Relaxed structures: P6/mmm TiB2(10-11) on P63/mmc NiAs(10-10)

6 cells of TiB2(10-11) on 4 of NiAs(10-10), with [1-210] along [2-42-3]; the film is strained by −0.9% and −3.8% in the plane and +0.6% along its normal. The learned potential PET-MAD placed the film on the substrate, for up to three pairs of terminations. DFT then relaxed up to 6 Å on each side of the interface, with the rest of the substrate held and the rest of the film rigid, and the same atoms of each slab alone.

The interface (32 As, 72 B, 32 Ni and 36 Ti atoms), relaxed in r2SCAN+rVV10:
172
Lattice="7.1869 4.9992 0 -7.1869 4.9992 0 0 0 38.4" pbc="T T F"
As 0 1.246 7.462
As -3.594 6.245 7.462
As 0 6.245 7.462
As 3.593 6.245 7.462
Ni -1.796 2.457 8.514
Ni 1.798 2.457 8.514
Ni -5.393 5.035 8.517
Ni -1.8 5.035 8.517
Ni 1.794 5.035 8.517
Ni 5.387 5.035 8.517
Ni -1.796 7.456 8.514
Ni 1.798 7.456 8.514
As -3.595 3.748 9.311
As -0.002 3.748 9.311
As 3.592 3.748 9.311
As -0.002 8.747 9.311
As -1.797 1.249 10.506
As 1.797 1.249 10.506
As -1.797 6.249 10.506
As 1.797 6.249 10.506
Ni -3.592 2.506 11.473
Ni 0.001 2.506 11.473
Ni 3.595 2.506 11.473
Ni -3.595 4.993 11.473
Ni -0.001 4.992 11.473
Ni 3.592 4.992 11.473
Ni 0.001 7.505 11.473
Ni -0.001 9.992 11.473
As -5.39 3.749 12.5
As -1.797 3.749 12.5
As 1.797 3.749 12.5
As 5.39 3.749 12.5
As 0 1.25 13.537
As -3.593 6.249 13.537
As 0 6.249 13.537
As 3.593 6.249 13.537
Ni -1.769 2.523 14.521
Ni -5.389 5.011 14.539
Ni 1.782 7.501 14.52
Ni 1.767 2.494 14.59
Ni -1.767 5.011 14.608
Ni 1.793 4.989 14.612
Ni 5.356 4.996 14.559
Ni -1.77 7.471 14.589
As 3.61 3.591 15.517
As -3.613 3.782 15.477
As 0.004 8.773 15.489
As -0.016 3.775 15.694
As -1.711 1.347 16.578
As 1.656 6.254 16.625
As 1.889 1.42 16.71
As -1.822 6.175 16.756
Ni 3.591 5.018 17.226
Ni -7.06 5.067 17.427
Ni 3.512 7.461 17.407
Ni -0.141 7.55 17.504
Ni -3.653 5.032 17.591
Ni 0.156 2.554 17.889
Ni -0.15 5.094 18.228
Ni -3.451 7.547 18.167
As 1.912 3.967 18.424
As 5.456 4.154 18.397
As 1.781 8.674 18.42
As -2.03 3.567 18.489
B 0.625 1.726 20.088
B 3.046 3.361 20.149
B -0.528 5.875 20.135
B -2.932 4.255 20.229
B 5.393 5.052 20.225
B 1.872 7.537 20.197
Ti -4.302 6.095 20.459
Ti 4.064 6.934 20.521
Ti 0.487 9.449 20.527
Ti -0.661 3.61 20.572
Ti 1.681 5.283 20.577
Ti -1.905 7.747 20.573
B -0.871 1.326 20.773
B -2.038 5.516 20.827
B 0.334 7.154 20.808
B 1.533 2.941 20.86
B -4.417 3.813 20.881
B 3.898 4.657 20.863
B -1.496 2.196 22.189
B 0.908 3.861 22.215
B -5.088 4.712 22.199
B 3.292 5.535 22.225
B -2.695 6.367 22.205
B -0.297 8.031 22.204
Ti 0.734 1.592 22.547
Ti 3.127 3.258 22.544
Ti 5.524 4.921 22.547
Ti -2.839 4.097 22.564
Ti -0.453 5.767 22.557
Ti 1.935 7.443 22.552
B -0.613 3.476 22.898
B 1.778 5.15 22.907
B -4.21 5.985 22.884
B 4.179 6.816 22.892
B -1.815 7.649 22.899
B 0.58 9.316 22.886
B -0.051 0.197 24.255
B 2.343 1.864 24.255
B -3.645 2.697 24.258
B 4.738 3.53 24.259
B -1.247 4.359 24.262
B 1.145 6.03 24.261
Ti -1.408 2.085 24.598
Ti 0.987 3.749 24.599
Ti -5.002 4.587 24.592
Ti 3.383 5.419 24.601
Ti -2.606 6.254 24.599
Ti -0.211 7.921 24.599
B 0.83 1.475 24.945
B 3.225 3.142 24.945
B -2.764 3.975 24.945
B 5.621 4.808 24.945
B -0.368 5.641 24.945
B 2.027 7.308 24.945
B 0.193 2.357 26.301
B 2.588 4.023 26.301
B -3.401 4.856 26.301
B 4.984 5.689 26.301
B -1.005 6.523 26.301
B 1.391 8.189 26.301
Ti 0.034 0.082 26.646
Ti 2.429 1.748 26.646
Ti -3.56 2.581 26.646
Ti 4.825 3.415 26.646
Ti -1.164 4.248 26.646
Ti 1.231 5.914 26.646
B -1.326 1.975 26.971
B 1.07 3.641 26.971
B -4.919 4.474 26.971
B 3.465 5.307 26.971
B -2.524 6.141 26.971
B -0.128 7.807 26.971
B -1.959 2.851 28.343
B 0.437 4.517 28.343
B -5.552 5.35 28.343
B 2.833 6.184 28.343
B -3.156 7.017 28.343
B -0.761 8.683 28.343
Ti 0.277 2.242 28.662
Ti 2.673 3.908 28.662
Ti -3.316 4.741 28.662
Ti 5.069 5.574 28.662
Ti -0.921 6.407 28.662
Ti 1.475 8.074 28.662
B -3.479 2.473 29.021
B -1.083 4.139 29.021
B -7.072 4.972 29.021
B 1.312 5.806 29.021
B -4.677 6.639 29.021
B -2.281 8.305 29.021
B -0.51 0.836 30.493
B 1.886 2.503 30.493
B -4.103 3.336 30.493
B 4.282 4.169 30.493
B -1.708 5.002 30.493
B 0.688 6.669 30.493
Ti -1.843 2.698 30.67
Ti 0.552 4.365 30.67
Ti -5.437 5.198 30.67
Ti 2.948 6.031 30.67
Ti -3.041 6.864 30.67
Ti -0.646 8.531 30.67
B 0.325 2.182 30.993
B 2.721 3.848 30.993
B -3.268 4.681 30.993
B 5.116 5.514 30.993
B -0.873 6.348 30.993
B 1.523 8.014 30.993

The strained slab of P6/mmm TiB2(10-11) alone (72 B and 36 Ti atoms), relaxed in r2SCAN+rVV10:
108
Lattice="7.1869 4.9992 0 -7.1869 4.9992 0 0 0 24" pbc="T T F"
B 0.704 1.623 6.628
B 3.099 3.289 6.629
B -2.89 4.122 6.628
B 5.495 4.955 6.628
B -0.494 5.789 6.629
B 1.902 7.455 6.629
Ti -0.727 3.614 6.925
Ti 1.668 5.28 6.925
Ti -4.321 6.113 6.925
Ti 4.064 6.946 6.925
Ti -1.925 7.779 6.925
Ti 0.47 9.446 6.925
B -0.862 1.313 7.126
B 1.534 2.979 7.126
B -4.455 3.812 7.126
B 3.929 4.646 7.126
B -2.06 5.479 7.126
B 0.336 7.145 7.126
B -1.505 2.198 8.566
B 0.891 3.865 8.566
B -5.098 4.698 8.566
B 3.286 5.531 8.566
B -2.703 6.364 8.566
B -0.307 8.031 8.566
Ti 0.73 1.595 8.953
Ti 3.125 3.261 8.953
Ti -2.864 4.094 8.953
Ti 5.521 4.927 8.953
Ti -0.468 5.761 8.953
Ti 1.927 7.427 8.953
B -0.628 3.483 9.264
B 1.768 5.15 9.264
B -4.221 5.983 9.264
B 4.164 6.816 9.264
B -1.825 7.649 9.264
B 0.57 9.316 9.264
B -0.059 0.191 10.643
B 2.336 1.858 10.643
B -3.653 2.691 10.643
B 4.732 3.524 10.643
B -1.257 4.357 10.643
B 1.139 6.024 10.643
Ti -1.419 2.087 10.971
Ti 0.977 3.753 10.971
Ti -5.013 4.586 10.971
Ti 3.372 5.419 10.971
Ti -2.617 6.253 10.971
Ti -0.221 7.919 10.971
B 0.82 1.475 11.324
B 3.216 3.141 11.324
B -2.773 3.974 11.324
B 5.611 4.807 11.324
B -0.378 5.641 11.324
B 2.018 7.307 11.324
B 0.183 2.356 12.681
B 2.579 4.022 12.681
B -3.41 4.855 12.681
B 4.974 5.689 12.681
B -1.015 6.522 12.681
B 1.381 8.188 12.681
Ti 0.024 0.081 13.025
Ti 2.42 1.747 13.025
Ti -3.569 2.581 13.025
Ti 4.815 3.414 13.025
Ti -1.174 4.247 13.025
Ti 1.222 5.913 13.025
B -1.336 1.974 13.351
B 1.06 3.64 13.351
B -4.929 4.473 13.351
B 3.456 5.307 13.351
B -2.533 6.14 13.351
B -0.138 7.806 13.351
B -1.968 2.85 14.722
B 0.427 4.516 14.722
B -5.562 5.35 14.722
B 2.823 6.183 14.722
B -3.166 7.016 14.722
B -0.77 8.682 14.722
Ti 0.268 2.241 15.042
Ti 2.663 3.907 15.042
Ti -3.326 4.74 15.042
Ti 5.059 5.574 15.042
Ti -0.93 6.407 15.042
Ti 1.465 8.073 15.042
B -3.489 2.472 15.4
B -1.093 4.138 15.4
B -7.082 4.972 15.4
B 1.303 5.805 15.4
B -4.686 6.638 15.4
B -2.291 8.304 15.4
B -0.519 0.835 16.872
B 1.876 2.502 16.872
B -4.113 3.335 16.872
B 4.272 4.168 16.872
B -1.717 5.001 16.872
B 0.678 6.668 16.872
Ti -1.853 2.698 17.05
Ti 0.543 4.364 17.05
Ti -5.447 5.197 17.05
Ti 2.938 6.03 17.05
Ti -3.051 6.864 17.05
Ti -0.655 8.53 17.05
B 0.315 2.181 17.373
B 2.711 3.847 17.373
B -3.278 4.68 17.373
B 5.107 5.514 17.373
B -0.883 6.347 17.373
B 1.513 8.013 17.373
